Relaxed structures from a DFT study of these cases:
- C on O's site with added H near the interface of amorphous SiO2 on amorphous InGaZnO4 (model 2)
- C on O's site near the interface of amorphous SiO2 on amorphous InGaZnO4 (model 2)

They can include metastable forms and reference structures, such as a clean host or a free molecule. Learned potentials proposed many of the starting structures, and made any amorphous part.

A periodic cell (CGa20HIn20O149Si35Zn20, charge +2, net moment 1 μB), relaxed in r2SCAN:
246
Lattice="11 0 0 0 11 0 0 0 26.7144" pbc="T T T"
O 4.719 3.175 0.004
In 10.967 8.996 0.031
O 3.463 9.006 0.112
Zn 9.009 1.135 0.237
O 6.979 1.489 0.166
In 8.414 5.855 0.151
Zn 10.717 3.5 0.605
O 7.2 3.995 0.591
O 6.644 6.927 0.75
Zn 5.869 0.204 0.938
O 6.73 9.493 0.91
O 9.713 10.495 0.971
Ga 2.522 10.459 1.087
Zn 2.65 7.503 1.222
O 9.686 7.73 1.232
Zn 2.355 2.48 1.743
O 3.928 6.18 1.723
O 9.563 2.377 1.823
O 1.435 9.111 1.824
O 4.216 10.988 1.766
O 1.036 4.018 2.009
O 9.092 5.294 2.115
O 1.609 0.778 2.156
In 8.445 9.17 2.217
Zn 10.557 0.644 2.432
Zn 10.697 6.558 2.359
In 7.887 3.407 2.567
In 5.699 6.611 2.607
O 1.469 6.779 2.988
O 3.46 3.221 3.09
In 2.802 5.17 3.185
O 6.614 1.933 3.321
O 7.46 7.587 3.446
Ga 4.585 10.182 3.414
O 8.955 10.723 3.515
Ga 1.68 8.537 3.634
In 0.024 3.486 3.736
O 6.75 5.022 3.663
O 3.584 8.661 3.714
Ga 8.494 5.944 3.836
O 6.374 10.109 3.785
Zn 4.847 2.302 4.014
Zn 1.931 0.743 4.23
O 0.158 1.534 4.266
Ga 7.394 0.595 4.354
O 9.139 4.016 4.384
O 10.049 6.747 4.42
O 3.88 0.534 4.455
O 4.432 6.156 4.479
O 0.974 9.921 4.659
O 1.532 4.549 5.07
Zn 6.922 8.613 5.125
Zn 10.091 10.968 5.137
Ga 5.769 5.085 5.35
Ga 3.763 7.614 5.499
O 8.627 1.251 5.611
O 4.634 3.539 5.645
O 1.859 7.696 5.602
Ga 2.785 3.47 6.025
In 0.301 6.262 6.021
O 5.045 8.916 6.012
O 8.359 9.51 6.104
O 6.153 0.931 6.217
O 2.375 1.665 6.232
O 6.695 6.719 6.154
In 9.001 3.152 6.349
O 7.081 4.217 6.458
Ga 1.173 9.386 6.5
In 4.322 10.983 6.463
O 10.967 10.825 6.94
O 9.635 5.223 6.998
Zn 7.804 0.319 7.219
Zn 6.078 2.676 7.21
O 4.025 6.575 7.162
Ga 0.886 1.356 7.339
O 10.848 2.855 7.348
Ga 7.847 5.802 7.291
O 2.74 9.862 7.332
Zn 5.606 7.694 7.539
O 10.991 8.26 7.557
Ga 9.199 8.862 7.562
O 2.77 3.896 7.824
O 7.966 2.181 8.111
O 1.143 6.03 8.239
Ga 2.976 5.664 8.31
O 8.508 7.337 8.324
Zn 10.997 4.433 8.416
O 4.532 0.627 8.591
Zn 3.343 2.3 8.795
O 8.399 10.115 8.757
O 1.684 1.218 9.014
O 5.385 3.171 9.002
O 7.11 5.478 9.057
O 5.45 8.719 9.091
In 3.629 9.781 9.232
Ga 0.657 7.646 9.312
Ga 8.651 2.673 9.712
O 9.477 4.37 9.834
Ga 8.75 6.21 9.831
O 2.509 7.952 9.805
Ga 5.671 4.758 9.89
O 3.872 5.482 10.011
Zn 9.8 10.691 9.997
O 10.053 1.569 10.133
In 7.081 9.142 10.242
In 5.5 1.472 10.318
Ga 0.814 1.988 10.422
O 0.078 9.244 10.356
O 10.527 6.686 10.507
O 1.297 3.8 10.572
O 3.656 2.439 10.886
O 7.461 2.242 11.115
O 7.98 7.342 11.121
O 3.446 10.623 11.198
Ga 3.019 4.199 11.334
Ga 3.482 7.228 11.272
Zn 10.816 4.732 11.356
O 6.078 10.725 11.356
O 8.685 9.989 11.54
In 1.507 9.997 11.65
O 5.935 4.897 11.72
O 5.179 7.883 11.878
O 1.07 1.075 11.978
In 9.693 8.269 12.185
O 2.64 5.86 12.289
In 7.627 0.492 12.573
Zn 7.092 3.602 12.572
O 2.677 8.404 12.588
In 6.721 6.631 12.695
In 2.868 1.612 12.845
In 4.516 9.706 12.816
O 3.464 3.577 13.117
O 8.232 5.077 13.326
Si 9.869 5.193 13.359
O 0.316 9.356 13.361
O 6.369 2.115 13.549
O 10.491 6.728 13.468
Zn 1.378 7.205 13.453
O 8.057 7.972 13.773
O 2.538 10.787 13.93
O 8.872 0.633 14.143
In 3.636 5.296 14.15
O 5.802 10.714 14.194
O 5.453 6.343 14.451
Si 1.194 10.1 14.547
Si 5.804 1.228 14.779
O 1.853 2.542 14.94
O 10.28 4.606 14.963
O 4.281 1.658 15.199
H 1.131 1.95 15.223
O 2.292 6.56 15.161
O 0.205 0.157 15.28
Si 8.256 8.118 15.372
Si 9.578 10.956 15.386
O 4.181 8.299 15.708
O 1.613 9.015 15.668
O 9.164 9.412 15.674
O 8.826 3.213 15.779
Si 5.432 7.27 15.816
Si 3.156 2.531 15.943
C 9.51 4.288 15.93
O 6.763 8.127 16.035
O 6.709 1.549 16.099
O 3.8 4.061 16.141
O 8.961 6.85 16.129
Si 2.648 7.867 16.092
O 9.175 0.787 16.735
Si 8.114 1.964 16.737
O 5.122 6.191 16.989
Si 9.203 5.726 17.243
O 2.661 1.997 17.34
Si 4.567 4.758 17.465
O 2.569 7.618 17.665
O 5.764 3.809 17.957
O 7.902 5.241 18.049
O 8.019 2.595 18.193
O 10.365 6.128 18.26
O 0.525 0.804 18.391
Si 1.797 1.793 18.688
Si 7.216 3.907 18.684
O 3.522 4.881 18.656
O 1.245 3.209 19.232
Si 2.503 7.948 19.252
O 9.802 9.745 19.32
Si 10.728 0.067 19.614
O 2.921 9.471 19.551
O 2.84 1.107 19.709
O 1.025 7.532 19.733
Si 10.762 6.543 19.807
O 3.525 7.04 20.088
Si 3.685 5.449 20.189
O 7.255 3.902 20.271
O 9.778 1.139 20.383
O 9.613 7.421 20.533
Si 2.511 10.725 20.497
O 0.046 5.14 20.572
O 0.913 10.645 20.648
Si 1.158 3.954 20.681
Si 9.212 8.989 20.68
O 5.143 5.231 20.766
O 2.562 4.681 21.039
O 7.62 9.055 21.007
Si 6.346 4.461 21.499
Si 9.288 0.598 21.845
O 0.908 2.791 21.769
O 7.668 0.543 21.931
O 9.761 9.996 21.878
O 3.186 10.797 21.931
O 5.728 3.21 22.297
O 5.545 9.876 22.314
Si 7.137 10.018 22.257
O 7.175 5.482 22.388
O 9.956 1.514 22.984
Si 4.331 10.643 23.043
Si 0.395 2.236 23.2
O 9.529 4.998 23.428
O 8.716 7.417 23.385
O 4.907 1.05 23.587
Si 8.175 5.895 23.594
Si 5.254 2.615 23.705
O 7.756 9.747 23.735
O 1.33 1.199 24.042
O 3.88 3.33 24.235
O 0.412 3.479 24.208
O 0.88 5.991 24.284
O 3.72 9.823 24.281
Si 8.796 8.682 24.397
Si 10.709 4.886 24.505
O 6.425 2.91 24.794
O 3.189 7.268 24.811
O 10.25 9.168 24.822
O 7.522 5.67 25.021
Si 3.931 8.619 25.332
Si 2 6.332 25.401
O 5.529 8.361 25.421
Si 1.165 1.231 25.67
Si 3.408 3.496 25.768
O 8.099 8.223 25.814
O 2.668 4.917 25.958
O 10.195 4.891 26.063
O 10.751 1.815 26.199
O 2.348 2.308 26.289
O 1.481 10.765 26.267
Si 6.342 2.957 26.417
Si 6.661 8.266 26.544
O 1.261 7.126 26.603

A periodic cell (CGa20HIn20O149Si35Zn20, charge -1), relaxed in r2SCAN:
246
Lattice="11 0 0 0 11 0 0 0 26.7144" pbc="T T T"
O 6.98 1.449 0.146
In 8.383 5.789 0.096
In 10.992 9.03 0.086
Zn 9.019 1.154 0.237
O 3.518 9.059 0.159
O 7.239 3.952 0.533
Zn 10.707 3.521 0.626
O 6.689 6.916 0.743
O 6.801 9.499 0.917
Zn 5.914 0.2 1.049
O 9.74 10.544 0.997
Ga 2.539 10.525 1.118
Zn 2.66 7.567 1.256
O 9.724 7.807 1.306
Zn 2.337 2.549 1.736
O 3.949 6.235 1.684
O 4.224 0.047 1.809
O 9.518 2.403 1.781
O 1.434 9.178 1.819
O 1.002 4.067 2.023
O 9.058 5.323 2.093
O 1.615 0.848 2.165
In 8.483 9.225 2.283
Zn 10.687 6.55 2.373
Zn 10.55 0.729 2.456
In 7.876 3.429 2.59
In 5.706 6.655 2.598
O 3.545 3.332 2.934
O 1.478 6.83 2.932
In 2.826 5.238 3.189
O 6.58 1.975 3.338
O 7.457 7.632 3.457
Ga 4.549 10.25 3.476
O 8.92 10.822 3.542
O 6.731 5.055 3.639
Ga 1.61 8.58 3.647
O 3.517 8.745 3.702
In 0.045 3.612 3.812
Ga 8.472 5.971 3.845
O 6.353 10.181 3.754
Zn 4.797 2.386 4.014
O 0.141 1.634 4.244
Zn 1.899 0.826 4.284
Ga 7.338 0.666 4.445
O 9.119 4.061 4.399
O 4.42 6.251 4.409
O 10.056 6.725 4.418
O 3.846 0.619 4.495
O 0.897 10.009 4.616
O 1.531 4.638 5.07
Zn 6.872 8.67 5.118
Zn 10.063 0.088 5.155
Ga 5.705 5.129 5.33
Ga 3.699 7.706 5.453
O 1.773 7.768 5.538
O 8.621 1.353 5.648
O 4.537 3.635 5.58
O 5.016 9.002 5.956
Ga 2.743 3.611 6.132
In 0.216 6.323 6.136
O 6.63 6.721 6.111
O 8.303 9.56 6.089
O 6.17 0.951 6.218
O 2.332 1.794 6.261
In 9.027 3.255 6.427
O 7.011 4.209 6.403
In 4.296 0.06 6.511
Ga 1.067 9.471 6.462
O 10.964 10.964 6.928
O 3.966 6.653 7.013
O 9.515 5.31 7.097
O 2.675 9.869 7.246
Zn 7.862 0.383 7.293
Zn 6.145 2.668 7.273
Ga 7.707 5.783 7.318
Ga 0.87 1.476 7.408
O 10.886 3.025 7.421
O 10.847 8.305 7.429
Zn 5.554 7.731 7.487
Ga 9.025 8.822 7.578
O 2.781 4.103 7.894
O 8.034 2.261 8.124
O 1.052 6.08 8.174
Ga 2.958 5.95 8.354
O 8.16 7.395 8.354
O 4.411 0.601 8.573
Zn 0.088 4.449 8.744
O 8.36 10.116 8.777
Zn 3.331 2.489 8.856
O 5.379 3.041 8.996
O 5.396 8.72 9.047
O 1.662 1.409 9.07
O 7.171 5.223 9.061
Ga 0.65 7.803 9.217
In 3.517 9.699 9.162
O 2.564 7.725 9.521
Ga 8.594 2.674 9.807
O 4.165 5.742 9.785
Ga 8.704 6.147 9.802
Ga 5.639 4.618 9.921
O 0.513 9.567 10.011
Zn 9.824 10.538 10.017
O 9.479 4.36 10.122
O 9.956 1.478 10.153
O 10.3 7.07 10.204
In 7.015 8.897 10.304
In 5.243 1.31 10.435
Ga 0.69 1.959 10.509
O 3.657 2.619 10.838
O 1.03 3.803 10.75
O 3.494 10.589 11.044
O 7.332 2.118 11.07
Ga 3.721 7.062 11.11
O 7.88 7.081 11.182
O 6.085 10.587 11.3
O 8.724 9.697 11.506
Ga 2.71 3.908 11.634
In 1.571 10.1 11.731
O 5.858 4.705 11.75
Zn 10.524 4.623 11.89
O 5.325 7.835 11.85
O 0.933 1.087 12.087
O 2.984 5.675 12.209
O 2.725 8.253 12.242
In 9.651 7.907 12.259
In 7.632 0.373 12.405
Zn 6.918 3.351 12.657
In 4.409 9.62 12.736
O 10.816 6.268 12.778
In 6.717 6.358 12.784
Zn 1.481 7.031 13.133
O 0.313 9.029 13.285
O 6.151 1.786 13.435
O 10.245 3.34 13.427
O 2.535 3.431 13.408
O 8.097 4.711 13.393
O 8.996 0.678 13.803
O 2.451 10.45 13.784
In 0.889 2.112 13.881
O 8.196 7.546 13.865
In 3.472 5.065 14.235
O 5.59 10.437 14.193
O 5.27 6.218 14.396
Si 9.194 4.09 14.513
Si 1.139 9.834 14.468
Si 5.613 0.959 14.736
O 0.169 0.051 14.971
O 2.185 6.499 15.065
Si 9.524 10.974 15.122
O 4.165 1.52 15.225
O 8.17 3.055 15.306
H 0.094 5.31 15.448
Si 8.186 8.083 15.4
O 8.965 9.494 15.357
O 4.022 8.234 15.629
O 1.645 2.423 15.71
C 10.105 4.971 15.746
Si 5.299 7.235 15.696
O 6.596 8.146 15.776
O 1.428 8.904 15.751
O 6.608 1.126 16.018
Si 3.166 2.398 16.118
O 3.879 3.974 16.135
Si 2.516 7.759 16.052
O 9.208 0.856 16.427
Si 7.979 1.906 16.417
O 8.825 7.277 16.62
O 5.087 6.216 16.94
Si 9.447 5.85 17.136
Si 4.657 4.735 17.407
O 2.516 7.517 17.64
O 3.167 1.973 17.668
O 7.991 2.459 17.936
O 5.921 3.888 17.854
O 8.227 5.122 17.97
O 10.521 6.29 18.295
O 0.749 0.815 18.429
Si 7.417 3.85 18.501
O 3.641 4.83 18.637
Si 2.026 1.803 18.791
Si 2.592 7.931 19.203
O 1.414 3.214 19.287
O 9.88 9.802 19.313
O 3.003 9.475 19.45
Si 10.864 0.088 19.591
Si 10.881 6.599 19.822
O 1.184 7.556 19.873
O 2.909 1.103 19.965
O 3.702 7.059 19.974
O 7.363 3.809 20.121
Si 3.833 5.465 20.124
O 9.934 1.176 20.38
Si 2.576 10.626 20.52
O 0.162 5.18 20.589
O 9.756 7.484 20.604
O 0.979 10.543 20.648
Si 1.295 4.022 20.686
O 5.296 5.25 20.698
Si 9.324 9.036 20.678
O 2.701 4.765 21.033
O 7.727 9.098 21.017
Si 6.507 4.427 21.35
Si 9.402 0.65 21.828
O 1.041 2.888 21.815
O 7.78 0.588 21.944
O 9.844 10.048 21.896
O 3.22 10.492 21.967
O 5.845 3.252 22.243
O 7.366 5.438 22.245
Si 7.261 10.056 22.269
O 5.671 9.903 22.36
O 10.044 1.594 22.965
Si 4.401 10.625 23.035
Si 0.487 2.303 23.204
O 4.856 1.123 23.41
O 9.633 5.009 23.418
O 8.772 7.415 23.379
Si 8.255 5.875 23.522
Si 5.297 2.653 23.619
O 7.862 9.768 23.756
O 1.387 1.232 24.042
O 3.946 3.392 24.19
O 0.503 3.515 24.256
O 0.943 6.038 24.294
Si 8.867 8.665 24.406
O 3.868 9.924 24.379
Si 10.786 4.922 24.519
O 6.458 2.837 24.747
O 3.227 7.359 24.82
O 7.546 5.625 24.923
O 10.317 9.139 24.855
Si 2.06 6.393 25.41
Si 3.998 8.678 25.387
O 5.584 8.359 25.458
Si 1.207 1.277 25.67
Si 3.459 3.537 25.726
O 8.156 8.179 25.811
O 2.75 4.973 25.928
O 10.231 4.93 26.064
O 10.784 1.842 26.198
O 2.38 2.374 26.261
O 1.536 10.818 26.273
Si 6.368 2.912 26.371
O 1.305 7.164 26.609
Si 6.731 8.27 26.564
O 4.763 3.185 26.667

A periodic cell (CGa20HIn20O149Si35Zn20, charge -1), relaxed in r2SCAN:
246
Lattice="11 0 0 0 11 0 0 0 26.7144" pbc="T T T"
In 0.014 9.015 0.044
O 7.019 1.496 0.128
O 3.479 9.012 0.129
Zn 9.03 1.117 0.21
In 8.424 5.891 0.156
O 7.218 4.014 0.54
Zn 10.703 3.506 0.608
O 6.695 7.019 0.768
O 6.803 9.6 0.939
O 9.764 10.501 0.975
Ga 2.573 10.489 1.093
Zn 2.662 7.514 1.235
O 9.72 7.722 1.213
Zn 6.057 0.389 1.344
Zn 2.353 2.514 1.723
O 3.962 6.197 1.7
O 9.532 2.365 1.764
O 1.45 9.143 1.807
O 4.261 10.979 1.795
O 1.022 4.021 2
O 1.642 0.807 2.134
O 9.087 5.289 2.098
In 8.492 9.154 2.238
Zn 10.57 0.68 2.421
Zn 10.702 6.527 2.367
In 7.878 3.391 2.538
In 5.718 6.632 2.61
O 3.573 3.275 2.933
O 1.493 6.79 2.924
O 6.58 1.801 3.146
In 2.843 5.187 3.183
Ga 4.564 10.153 3.442
O 7.491 7.571 3.463
O 8.937 10.731 3.512
O 6.741 4.995 3.632
Ga 1.66 8.533 3.631
O 3.563 8.643 3.703
In 0.059 3.544 3.789
Ga 8.5 5.914 3.845
O 6.365 10.088 3.77
Zn 4.826 2.286 3.973
Zn 1.928 0.757 4.237
O 0.153 1.557 4.206
Ga 7.362 0.58 4.392
O 9.115 4.002 4.356
O 10.079 6.697 4.406
O 3.881 0.534 4.461
O 4.444 6.173 4.47
O 0.956 9.941 4.626
O 1.579 4.579 5.03
Zn 10.091 -0.001 5.112
Zn 6.921 8.601 5.139
Ga 5.762 5.071 5.333
Ga 3.741 7.623 5.506
O 8.637 1.286 5.578
O 4.628 3.525 5.57
O 1.831 7.71 5.563
Ga 2.798 3.513 6.038
O 5.044 8.924 5.989
In 0.28 6.281 6.092
O 8.349 9.512 6.113
O 6.191 0.92 6.153
O 2.361 1.706 6.18
O 6.689 6.711 6.151
In 9.018 3.182 6.356
O 7.058 4.208 6.439
Ga 1.141 9.405 6.482
In 4.338 10.992 6.477
O 10.968 10.868 6.9
O 9.589 5.23 7.045
O 3.991 6.606 7.148
Zn 7.861 0.34 7.233
Zn 6.124 2.64 7.232
Ga 0.89 1.394 7.313
O 10.909 2.936 7.28
Ga 7.8 5.785 7.327
O 2.728 9.841 7.285
Zn 5.594 7.684 7.532
O 10.969 8.268 7.54
Ga 9.175 8.848 7.581
O 2.817 3.981 7.807
O 8.016 2.215 8.07
O 1.095 6.054 8.272
Ga 2.958 5.759 8.378
O 8.467 7.339 8.376
Zn 0.002 4.424 8.502
O 4.525 0.597 8.552
Zn 3.382 2.364 8.753
O 8.428 10.124 8.77
O 1.711 1.271 8.959
O 5.459 3.082 9.003
O 7.067 5.441 9.076
O 5.473 8.714 9.073
In 3.608 9.719 9.187
Ga 0.687 7.712 9.355
Ga 8.621 2.67 9.727
O 2.593 7.804 9.713
O 10.057 1.56 9.949
Ga 5.633 4.664 9.917
Ga 8.698 6.174 9.864
O 9.457 4.393 9.952
O 3.891 5.463 10.024
Zn 9.874 10.65 10.024
In 7.116 9.086 10.236
O 0.335 9.384 10.25
Ga 0.799 2.037 10.329
In 5.315 1.394 10.433
O 1.213 3.863 10.5
O 10.515 6.778 10.603
O 3.598 2.527 10.736
O 7.446 2.181 11.093
O 3.498 10.589 11.084
O 7.926 7.263 11.161
Ga 3.513 7.198 11.276
Ga 2.935 4.118 11.35
Zn 10.859 4.915 11.421
O 6.111 10.655 11.36
O 8.757 9.885 11.549
O 5.878 4.774 11.758
In 1.574 10.146 11.771
O 0.826 1.127 11.907
O 5.195 7.839 11.9
O 2.637 5.848 12.276
In 9.633 8.091 12.297
In 7.654 0.479 12.496
Zn 7.1 3.498 12.61
O 2.687 8.425 12.554
In 6.672 6.5 12.71
In 4.524 9.729 12.746
O 2.947 3.462 13.148
O 10.718 3.783 13.112
O 8.281 4.939 13.21
O 6.205 2.013 13.428
O 10.529 6.324 13.417
Zn 1.357 7.166 13.407
O 0.246 9.069 13.429
In 1.29 2.193 13.555
O 8.049 7.839 13.793
O 2.166 10.869 13.825
Si 9.783 4.895 13.89
O 8.932 0.817 13.989
In 3.494 5.135 14.169
O 5.663 10.663 14.238
O 5.347 6.206 14.443
Si 1.041 9.988 14.569
Si 5.654 1.216 14.732
O 4.159 1.656 15.207
O 2.202 6.516 15.158
O 0.036 0.015 15.28
Si 9.425 0.093 15.317
Si 8.157 8.177 15.373
O 1.651 2.711 15.463
O 4.108 8.244 15.623
O 8.785 9.632 15.578
O 8.424 3.505 15.656
O 1.58 9.004 15.729
C 9.591 4.404 15.75
Si 5.34 7.199 15.756
O 6.631 1.588 15.995
H 10.482 3.817 16.013
O 6.658 8.061 15.971
Si 3.112 2.525 16.054
Si 2.597 7.819 16.066
O 3.835 4.061 16.181
O 9.043 7.125 16.217
O 9.125 1.024 16.598
Si 8.026 2.195 16.558
O 5.059 6.231 17.018
Si 9.27 5.763 17.06
Si 4.556 4.78 17.487
O 2.963 1.982 17.55
O 2.587 7.581 17.651
O 7.962 5.327 17.929
O 5.776 3.906 18.022
O 7.984 2.661 18.109
O 10.418 6.108 18.167
O 0.638 0.803 18.394
Si 7.284 4.016 18.605
Si 1.904 1.8 18.739
O 3.51 4.903 18.689
O 1.297 3.212 19.242
Si 2.504 7.95 19.219
O 9.813 9.78 19.265
O 2.923 9.481 19.499
Si 10.778 0.074 19.571
Si 10.761 6.544 19.698
O 1.019 7.553 19.693
O 2.835 1.121 19.879
O 3.511 7.069 20.109
O 7.341 4.064 20.209
Si 3.688 5.477 20.206
O 9.841 1.154 20.352
O 9.609 7.43 20.437
O 0.057 5.166 20.518
Si 2.507 10.676 20.52
Si 9.226 8.997 20.611
O 0.909 10.579 20.639
Si 1.168 3.986 20.664
O 5.147 5.278 20.796
O 7.636 9.063 20.97
O 2.564 4.715 21.068
Si 6.409 4.533 21.449
Si 9.321 0.604 21.796
O 0.892 2.836 21.763
O 9.766 9.995 21.829
O 7.699 0.558 21.868
O 3.171 10.629 21.961
O 5.833 3.252 22.244
Si 7.179 10.034 22.224
O 5.59 9.876 22.315
O 7.206 5.553 22.379
O 9.969 1.51 22.957
Si 4.363 10.639 23.032
Si 0.397 2.257 23.186
O 4.907 1.1 23.445
O 9.559 5.053 23.42
O 8.755 7.471 23.387
Si 5.309 2.646 23.632
Si 8.206 5.95 23.588
O 7.81 9.801 23.704
O 1.346 1.223 24.011
O 3.942 3.37 24.175
O 0.4 3.494 24.199
O 0.928 6.001 24.265
O 3.801 9.894 24.334
Si 8.836 8.739 24.398
Si 10.736 4.918 24.503
O 6.476 2.892 24.738
O 3.234 7.324 24.786
O 10.296 9.209 24.821
O 7.55 5.726 25.011
Si 2.055 6.365 25.373
Si 3.978 8.661 25.36
O 5.574 8.411 25.455
Si 1.205 1.254 25.648
Si 3.461 3.518 25.714
O 8.127 8.31 25.812
O 2.742 4.951 25.903
O 10.217 4.921 26.054
O 10.786 1.821 26.178
O 2.381 2.351 26.225
O 1.548 10.797 26.247
Si 6.388 2.949 26.367
O 1.304 7.146 26.57
Si 6.708 8.376 26.582
O 4.768 3.18 26.651

A periodic cell (CGa20HIn20O149Si35Zn20, net moment 1 μB), relaxed in r2SCAN:
246
Lattice="11 0 0 0 11 0 0 0 26.7144" pbc="T T T"
O 7.003 1.463 0.129
In 8.401 5.814 0.104
In 0.006 9.018 0.065
O 3.515 9.033 0.148
Zn 9.042 1.145 0.22
O 7.25 3.963 0.537
Zn 10.725 3.518 0.611
O 6.687 6.921 0.757
O 6.79 9.497 0.916
Zn 5.918 0.209 0.992
O 9.752 10.526 0.98
Ga 2.558 10.502 1.099
Zn 2.678 7.534 1.239
O 9.737 7.779 1.284
Zn 2.367 2.535 1.707
O 3.967 6.213 1.717
O 4.25 0.014 1.79
O 9.551 2.389 1.784
O 1.457 9.158 1.819
O 1.028 4.051 2.015
O 1.646 0.831 2.149
O 9.081 5.313 2.096
In 8.488 9.197 2.252
Zn 10.577 0.697 2.432
Zn 10.713 6.54 2.362
In 7.898 3.415 2.565
In 5.728 6.633 2.618
O 1.498 6.808 2.945
O 3.537 3.289 2.974
In 2.842 5.21 3.199
O 6.614 1.948 3.317
Ga 4.588 10.208 3.447
O 7.483 7.602 3.466
O 8.953 10.771 3.522
Ga 1.666 8.556 3.637
O 6.761 5.034 3.662
O 3.568 8.699 3.717
In 0.069 3.552 3.787
Ga 8.507 5.948 3.844
O 6.384 10.134 3.774
Zn 4.835 2.346 4.004
Zn 1.943 0.787 4.247
O 0.17 1.578 4.234
Ga 7.377 0.628 4.401
O 9.149 4.027 4.376
O 10.085 6.704 4.427
O 3.892 0.571 4.474
O 4.452 6.211 4.462
O 0.957 9.961 4.633
Zn 10.101 0.015 5.132
O 1.559 4.6 5.06
Zn 6.91 8.634 5.132
Ga 5.756 5.099 5.355
Ga 3.739 7.656 5.501
O 8.651 1.286 5.616
O 4.598 3.587 5.588
O 1.824 7.724 5.567
O 5.05 8.951 5.989
Ga 2.786 3.552 6.088
In 0.272 6.293 6.114
O 8.365 9.503 6.089
O 6.195 0.938 6.211
O 2.384 1.732 6.219
O 6.691 6.705 6.17
In 9.03 3.195 6.366
O 7.054 4.205 6.446
In 4.334 0.03 6.496
Ga 1.129 9.419 6.481
O 10.988 10.889 6.92
O 9.577 5.244 7.066
O 3.992 6.61 7.112
Zn 7.87 0.354 7.256
Ga 0.906 1.414 7.344
Zn 6.158 2.652 7.287
O 10.928 2.957 7.278
O 2.727 9.843 7.273
Ga 7.772 5.755 7.366
Zn 5.592 7.684 7.512
O 10.932 8.261 7.501
Ga 9.124 8.815 7.573
O 2.809 4.021 7.853
O 8.057 2.241 8.079
O 1.088 6.044 8.216
Ga 2.986 5.816 8.407
O 8.401 7.327 8.39
Zn 0.014 4.417 8.529
O 4.501 0.589 8.574
O 8.394 10.102 8.75
Zn 3.385 2.409 8.808
O 1.705 1.327 8.998
O 5.432 3.081 9.021
O 7.094 5.353 9.138
O 5.458 8.696 9.053
In 3.594 9.692 9.169
Ga 0.679 7.71 9.299
O 2.602 7.704 9.598
Ga 8.608 2.656 9.771
Ga 8.705 6.146 9.872
O 10.048 1.538 10.012
O 9.492 4.37 9.971
O 3.988 5.489 10.016
Zn 9.853 10.623 9.984
Ga 5.684 4.577 10.073
O 0.39 9.425 10.125
In 7.069 9.027 10.26
In 5.335 1.374 10.444
Ga 0.781 2.029 10.397
O 10.492 6.81 10.503
O 1.204 3.857 10.567
O 3.637 2.524 10.787
O 7.359 2.075 10.987
O 3.442 10.541 11.035
Ga 3.567 7.086 11.191
O 7.911 7.216 11.167
O 6.057 10.588 11.342
Ga 2.905 4.028 11.469
Zn 10.841 4.939 11.456
O 8.733 9.822 11.473
In 1.527 10.123 11.743
O 5.204 7.802 11.846
O 5.907 4.645 11.925
O 0.895 1.13 11.978
O 2.72 5.767 12.271
In 9.586 8.069 12.307
In 7.621 0.489 12.389
O 2.629 8.31 12.364
In 6.67 6.45 12.727
In 4.384 9.639 12.718
O 10.655 3.762 13.158
O 10.592 6.293 13.188
O 2.828 3.419 13.253
O 8.32 5.024 13.25
Zn 1.397 7.123 13.341
O 0.226 9.038 13.347
O 6.126 1.784 13.432
Zn 7.059 3.497 13.442
O 9.093 0.808 13.674
In 1.088 2.235 13.665
O 8.055 7.813 13.808
O 2.295 10.595 13.776
Si 9.816 4.959 13.927
In 3.487 5.1 14.21
O 5.468 10.441 14.227
O 5.287 6.261 14.409
Si 1.046 9.912 14.515
Si 5.534 0.969 14.741
O 0.085 0.074 15.09
Si 9.453 0.19 15.1
O 2.163 6.493 15.126
O 4.088 1.574 15.195
O 7.648 3.373 15.313
Si 8.107 8.284 15.367
O 8.753 9.756 15.41
O 1.602 2.633 15.554
O 3.997 8.264 15.605
Si 5.274 7.268 15.72
O 1.416 8.921 15.73
C 10.028 4.872 15.754
O 6.576 8.164 15.894
O 6.522 1.114 16.026
Si 3.096 2.476 16.069
O 3.834 4.027 16.145
H 10.606 4 16.068
Si 2.507 7.792 16.074
O 9.126 1.244 16.25
Si 7.77 2.147 16.326
O 8.963 7.333 16.341
O 5.002 6.267 16.958
Si 9.36 5.945 17.086
Si 4.559 4.797 17.438
O 3.002 1.989 17.589
O 2.51 7.58 17.659
O 7.909 2.617 17.887
O 8.094 5.295 17.886
O 5.808 3.98 17.955
O 10.444 6.315 18.242
O 0.652 0.823 18.424
Si 7.341 3.988 18.482
O 3.517 4.896 18.646
Si 1.927 1.814 18.768
Si 2.543 7.961 19.234
O 1.321 3.228 19.263
O 9.828 9.805 19.319
O 2.956 9.498 19.494
Si 10.797 0.099 19.609
Si 10.81 6.612 19.788
O 1.104 7.575 19.834
O 2.849 1.133 19.917
O 3.62 7.077 20.037
O 7.375 3.974 20.103
Si 3.743 5.479 20.154
O 9.861 1.178 20.398
O 0.081 5.188 20.537
Si 2.528 10.675 20.531
O 9.676 7.479 20.566
Si 1.207 4.025 20.671
O 5.204 5.236 20.724
Si 9.262 9.036 20.679
O 0.93 10.586 20.663
O 2.607 4.763 21.044
O 7.669 9.096 21.021
Si 6.472 4.479 21.353
Si 9.348 0.641 21.849
O 0.946 2.886 21.792
O 9.794 10.036 21.899
O 7.727 0.581 21.966
O 3.183 10.594 21.978
O 5.877 3.246 22.221
O 7.292 5.496 22.278
Si 7.206 10.049 22.279
O 5.617 9.894 22.356
O 10.004 1.566 22.992
Si 4.375 10.652 23.042
Si 0.443 2.293 23.199
O 4.884 1.128 23.437
O 9.593 5.011 23.418
O 8.771 7.426 23.385
Si 8.225 5.896 23.535
Si 5.326 2.663 23.605
O 7.815 9.759 23.764
O 1.376 1.237 24.024
O 3.971 3.406 24.171
O 0.47 3.511 24.244
O 0.923 6.032 24.285
Si 8.849 8.679 24.408
O 3.842 9.93 24.377
Si 10.759 4.92 24.508
O 6.484 2.867 24.737
O 3.214 7.354 24.796
O 10.297 9.166 24.85
O 7.536 5.651 24.947
Si 2.053 6.383 25.388
O 5.575 8.351 25.449
Si 3.988 8.669 25.367
Si 1.22 1.27 25.653
Si 3.476 3.538 25.704
O 8.149 8.189 25.819
O 2.753 4.969 25.911
O 10.226 4.927 26.061
O 10.803 1.836 26.2
O 2.401 2.367 26.24
O 1.548 10.81 26.258
Si 6.387 2.93 26.358
O 1.31 7.15 26.602
Si 6.717 8.266 26.56
O 4.776 3.19 26.655
